Relaxed structures: ZrSeS on Mo0.5W0.5S2

In the stack, the two sheets are strained by up to about 3% to share a cell.

The stack (Mo8S45Se13W8Zr13), relaxed in r2SCAN+rVV10:
87
Lattice="13.0896 0 0 6.5448 11.3365 0 0 0 23.4622" pbc="T T F"
S 3.273 1.895 7.032
S 6.544 1.895 7.034
S 9.817 1.896 7.031
S 13.09 1.895 7.03
S 4.908 4.717 7.031
S 8.181 4.718 7.031
S 11.454 4.718 7.03
S 14.727 4.718 7.03
S 6.544 7.563 7.033
S 9.817 7.563 7.034
S 13.09 7.564 7.034
S 16.361 7.563 7.033
S 8.181 10.385 7.029
S 11.454 10.385 7.031
S 14.724 10.386 7.03
S 17.998 10.385 7.028
W 4.908 2.842 8.562
W 8.181 2.843 8.56
W 11.454 2.843 8.557
W 14.728 2.841 8.558
Mo 3.273 5.661 8.562
Mo 6.545 5.661 8.562
Mo 9.818 5.661 8.561
Mo 13.092 5.662 8.56
W 8.18 8.508 8.56
W 11.454 8.51 8.562
W 14.725 8.511 8.561
W 17.997 8.51 8.559
Mo 6.544 11.328 8.556
Mo 9.817 11.327 8.56
Mo 13.088 11.33 8.562
Mo 16.361 11.331 8.557
S 3.272 1.891 10.087
S 6.546 1.897 10.09
S 9.82 1.899 10.08
S 13.091 1.894 10.077
S 4.908 4.717 10.094
S 8.184 4.718 10.092
S 11.459 4.717 10.089
S 14.728 4.715 10.09
S 6.541 7.564 10.088
S 9.817 7.563 10.091
S 13.091 7.564 10.093
S 16.36 7.567 10.089
S 8.177 10.382 10.086
S 11.452 10.384 10.094
S 14.724 10.39 10.091
S 17.995 10.388 10.082
S 5.849 0.46 13.406
S 9.37 1.329 13.413
S 12.893 2.207 13.417
S 3.331 3.08 13.409
S 6.854 3.948 13.406
S 10.375 4.82 13.41
S 13.901 5.695 13.406
S 4.34 6.564 13.406
S 7.865 7.437 13.406
S 11.387 8.31 13.404
S 14.91 9.176 13.407
S 18.437 10.05 13.415
S 8.872 10.929 13.411
Zr 0.31 0.17 14.847
Zr 3.835 1.042 14.845
Zr 7.358 1.915 14.844
Zr 10.882 2.787 14.845
Zr 14.406 3.659 14.845
Zr 4.842 4.53 14.846
Zr 8.365 5.403 14.844
Zr 11.889 6.275 14.844
Zr 15.413 7.146 14.843
Zr 5.848 8.017 14.845
Zr 9.372 8.89 14.843
Zr 12.895 9.762 14.843
Zr 16.42 10.634 14.845
Se 11.385 0.751 16.507
Se 1.821 1.624 16.507
Se 5.345 2.496 16.507
Se 8.868 3.368 16.506
Se 12.392 4.24 16.507
Se 15.916 5.111 16.507
Se 6.352 5.984 16.507
Se 9.876 6.857 16.506
Se 13.399 7.727 16.506
Se 16.923 8.598 16.506
Se 7.359 9.471 16.506
Se 10.883 10.344 16.506
Se 14.406 11.215 16.506
